Relaxed structures from a DFT study of thiophene adsorbed on bare α-MoO3(010)

They can include metastable forms and reference structures, such as a clean host or a free molecule. Learned potentials proposed many of the starting structures, and made any amorphous part.

A slab (C4H4Mo18O54S), relaxed in r2SCAN+rVV10 with the first 27 atoms held:
81
Lattice="11.0355 0 0 0 11.7096 0 0 0 27" pbc="T T F"
O 2.753 3.767 5
O 6.432 3.767 5
O 10.111 3.767 5
O 2.753 7.671 5
O 6.432 7.671 5
O 10.111 7.671 5
O 2.753 11.574 5
O 6.432 11.574 5
O 10.111 11.574 5
Mo 2.754 3.602 6.657
Mo 6.432 3.602 6.657
Mo 10.111 3.602 6.657
Mo 2.754 7.505 6.657
Mo 6.432 7.505 6.657
Mo 10.111 7.505 6.657
Mo 2.754 11.409 6.657
Mo 6.432 11.409 6.657
Mo 10.111 11.409 6.657
O 2.754 1.868 6.876
O 6.432 1.868 6.876
O 10.111 1.868 6.876
O 2.754 5.771 6.876
O 6.432 5.771 6.876
O 10.111 5.771 6.876
O 2.754 9.674 6.876
O 6.432 9.674 6.876
O 10.111 9.674 6.876
O 4.593 0 7.188
O 0.915 3.899 7.195
O 4.592 3.903 7.199
O 8.271 3.899 7.193
O 0.916 7.802 7.198
O 4.592 7.798 7.192
O 8.272 7.803 7.191
O 0.914 11.707 7.194
O 8.272 11.707 7.194
O 2.754 3.898 9.034
O 6.431 3.898 9.025
O 10.109 3.897 9.03
O 2.753 7.801 9.046
O 6.437 7.8 9.02
O 10.109 7.799 9.022
O 2.751 11.703 9.028
O 6.435 11.705 9.028
O 10.111 11.704 9.03
O 0.914 2.024 9.343
O 4.593 2.018 9.325
O 8.272 2.027 9.344
O 8.271 5.928 9.34
O 0.913 9.83 9.342
O 4.595 9.846 9.307
O 8.273 9.834 9.344
O 0.914 5.928 9.352
O 4.594 5.928 9.389
Mo 0.914 0.289 9.565
Mo 4.593 0.286 9.561
Mo 8.271 0.291 9.566
Mo 0.913 4.192 9.569
Mo 4.593 4.188 9.567
Mo 8.27 4.194 9.565
Mo 0.913 8.095 9.568
Mo 4.6 8.113 9.563
Mo 8.272 8.098 9.563
O 0.916 0.123 11.224
O 4.592 0.13 11.221
O 8.271 0.128 11.225
O 0.901 4.02 11.226
O 4.602 3.973 11.222
O 8.261 4.034 11.224
O 0.873 7.936 11.228
O 8.274 7.93 11.221
O 4.635 7.997 11.222
S 3.073 6.102 13.135
H 5.301 5.172 13.456
C 4.706 6.052 13.639
H 1.912 8.184 13.649
C 2.865 7.689 13.746
C 5.073 7.217 14.258
C 4.016 8.156 14.32
H 6.065 7.391 14.65
H 4.1 9.138 14.764

A slab (C4H4Mo18O54S), relaxed in r2SCAN+rVV10 with the first 27 atoms held:
81
Lattice="11.0355 0 0 0 11.7096 0 0 0 27" pbc="T T F"
O 2.753 3.767 5
O 6.432 3.767 5
O 10.111 3.767 5
O 2.753 7.671 5
O 6.432 7.671 5
O 10.111 7.671 5
O 2.753 11.574 5
O 6.432 11.574 5
O 10.111 11.574 5
Mo 2.754 3.602 6.657
Mo 6.432 3.602 6.657
Mo 10.111 3.602 6.657
Mo 2.754 7.505 6.657
Mo 6.432 7.505 6.657
Mo 10.111 7.505 6.657
Mo 2.754 11.409 6.657
Mo 6.432 11.409 6.657
Mo 10.111 11.409 6.657
O 2.754 1.868 6.876
O 6.432 1.868 6.876
O 10.111 1.868 6.876
O 2.754 5.771 6.876
O 6.432 5.771 6.876
O 10.111 5.771 6.876
O 2.754 9.674 6.876
O 6.432 9.674 6.876
O 10.111 9.674 6.876
O 0.916 0 7.194
O 0.915 3.896 7.196
O 4.593 3.899 7.196
O 8.272 3.9 7.195
O 0.915 7.803 7.191
O 4.593 7.803 7.194
O 8.271 7.802 7.194
O 4.593 11.708 7.196
O 8.27 11.707 7.19
O 2.753 3.897 9.044
O 6.433 3.898 9.032
O 10.112 3.898 9.031
O 2.756 7.798 9.028
O 6.432 7.799 9.031
O 10.108 7.797 9.027
O 2.757 11.706 9.034
O 6.433 11.705 9.025
O 10.104 11.704 9.014
O 8.271 2.028 9.342
O 0.916 5.93 9.316
O 4.593 5.928 9.344
O 8.271 5.927 9.346
O 0.914 9.824 9.32
O 4.594 9.832 9.342
O 8.27 9.831 9.342
O 0.914 2.031 9.388
O 4.594 2.027 9.351
Mo 0.908 0.286 9.561
Mo 4.593 0.291 9.567
Mo 8.271 0.291 9.563
Mo 0.914 4.199 9.572
Mo 4.595 4.193 9.572
Mo 8.273 4.191 9.567
Mo 0.914 8.094 9.558
Mo 4.593 8.097 9.565
Mo 8.271 8.097 9.565
O 0.878 0.069 11.209
O 4.622 0.122 11.227
O 8.275 0.127 11.221
O 4.611 4.038 11.231
O 8.28 4.027 11.227
O 0.899 4.087 11.237
O 0.914 7.935 11.218
O 4.592 7.936 11.225
O 8.273 7.934 11.224
S 2.378 1.953 13.182
H 0.126 2.846 13.443
C 0.728 1.972 13.632
H 3.552 11.591 13.704
C 2.59 0.362 13.78
C 0.359 0.794 14.226
C 1.429 11.58 14.311
H 10.394 0.599 14.584
H 1.346 10.591 14.74

A slab (C4H4Mo18O54S), relaxed in r2SCAN+rVV10 with the first 27 atoms held:
81
Lattice="11.0355 0 0 0 11.7096 0 0 0 27" pbc="T T F"
O 2.753 3.767 5
O 6.432 3.767 5
O 10.111 3.767 5
O 2.753 7.671 5
O 6.432 7.671 5
O 10.111 7.671 5
O 2.753 11.574 5
O 6.432 11.574 5
O 10.111 11.574 5
Mo 2.754 3.602 6.657
Mo 6.432 3.602 6.657
Mo 10.111 3.602 6.657
Mo 2.754 7.505 6.657
Mo 6.432 7.505 6.657
Mo 10.111 7.505 6.657
Mo 2.754 11.409 6.657
Mo 6.432 11.409 6.657
Mo 10.111 11.409 6.657
O 2.754 1.868 6.876
O 6.432 1.868 6.876
O 10.111 1.868 6.876
O 2.754 5.771 6.876
O 6.432 5.771 6.876
O 10.111 5.771 6.876
O 2.754 9.674 6.876
O 6.432 9.674 6.876
O 10.111 9.674 6.876
O 8.271 0 7.195
O 0.914 3.9 7.195
O 4.593 3.899 7.196
O 8.271 3.895 7.195
O 0.915 7.802 7.195
O 4.592 7.803 7.194
O 8.271 7.803 7.19
O 0.916 11.707 7.19
O 4.594 11.708 7.196
O 2.752 3.898 9.031
O 6.433 3.897 9.044
O 10.109 3.897 9.032
O 2.754 7.799 9.031
O 6.43 7.798 9.026
O 10.113 7.798 9.026
O 2.753 11.705 9.023
O 6.429 11.706 9.034
O 10.117 11.705 9.015
O 0.915 2.028 9.341
O 0.915 5.927 9.345
O 4.593 5.928 9.343
O 8.27 5.931 9.312
O 0.915 9.832 9.342
O 4.593 9.832 9.341
O 8.272 9.825 9.319
O 4.592 2.027 9.351
O 8.272 2.031 9.393
Mo 0.915 0.292 9.562
Mo 4.593 0.291 9.566
Mo 8.278 0.286 9.562
Mo 0.913 4.192 9.567
Mo 4.591 4.194 9.572
Mo 8.272 4.201 9.572
Mo 0.914 8.097 9.565
Mo 4.593 8.097 9.565
Mo 8.271 8.094 9.556
O 0.912 0.127 11.221
O 4.563 0.122 11.226
O 8.307 0.064 11.211
O 0.907 4.027 11.227
O 4.574 4.04 11.231
O 8.286 4.095 11.236
O 0.912 7.934 11.224
O 4.596 7.936 11.224
O 8.272 7.934 11.216
S 6.786 1.964 13.157
H 9.039 2.852 13.431
C 8.43 1.984 13.628
H 5.597 11.615 13.698
C 6.56 0.384 13.777
C 8.786 0.815 14.245
C 7.712 11.606 14.331
H 9.782 0.622 14.619
H 7.787 10.624 14.776

A slab (C4H4Mo18O54S), relaxed in r2SCAN+rVV10 with the first 27 atoms held:
81
Lattice="11.0355 0 0 0 11.7096 0 0 0 27" pbc="T T F"
O 2.753 3.767 5
O 6.432 3.767 5
O 10.111 3.767 5
O 2.753 7.671 5
O 6.432 7.671 5
O 10.111 7.671 5
O 2.753 11.574 5
O 6.432 11.574 5
O 10.111 11.574 5
Mo 2.754 3.602 6.657
Mo 6.432 3.602 6.657
Mo 10.111 3.602 6.657
Mo 2.754 7.505 6.657
Mo 6.432 7.505 6.657
Mo 10.111 7.505 6.657
Mo 2.754 11.409 6.657
Mo 6.432 11.409 6.657
Mo 10.111 11.409 6.657
O 2.754 1.868 6.876
O 6.432 1.868 6.876
O 10.111 1.868 6.876
O 2.754 5.771 6.876
O 6.432 5.771 6.876
O 10.111 5.771 6.876
O 2.754 9.674 6.876
O 6.432 9.674 6.876
O 10.111 9.674 6.876
O 0.914 3.9 7.194
O 4.593 3.902 7.189
O 8.272 3.9 7.194
O 0.915 7.802 7.194
O 4.594 7.806 7.199
O 8.271 7.802 7.195
O 0.914 11.707 7.191
O 4.595 11.702 7.192
O 8.27 11.705 7.198
O 2.751 3.897 9.029
O 6.435 3.896 9.027
O 10.111 3.898 9.03
O 2.755 7.801 9.026
O 6.433 7.801 9.032
O 10.113 7.8 9.029
O 2.749 11.702 9.02
O 6.433 11.704 9.048
O 10.113 11.702 9.021
O 0.913 2.027 9.343
O 4.592 2.038 9.312
O 8.273 2.023 9.341
O 0.915 5.93 9.343
O 4.593 5.921 9.325
O 8.272 5.927 9.342
O 0.915 9.831 9.34
O 4.592 9.831 9.387
O 8.273 9.831 9.353
Mo 0.914 0.291 9.563
Mo 4.586 0.305 9.566
Mo 8.274 0.289 9.568
Mo 0.915 4.194 9.566
Mo 4.593 4.189 9.562
Mo 8.272 4.192 9.564
Mo 0.917 8.097 9.564
Mo 4.594 8.091 9.566
Mo 8.274 8.095 9.568
O 0.912 0.124 11.222
O 8.318 0.131 11.228
O 4.548 0.186 11.224
O 0.915 4.031 11.225
O 4.595 4.034 11.221
O 8.27 4.026 11.223
O 0.924 7.936 11.224
O 4.588 7.876 11.221
O 8.286 7.92 11.225
S 6.166 10.014 13.12
H 3.967 9.031 13.484
H 7.292 0.408 13.626
C 4.546 9.923 13.66
C 6.352 11.601 13.739
C 5.205 0.327 14.343
C 4.167 11.074 14.297
H 3.181 11.223 14.714
H 5.109 1.303 14.799
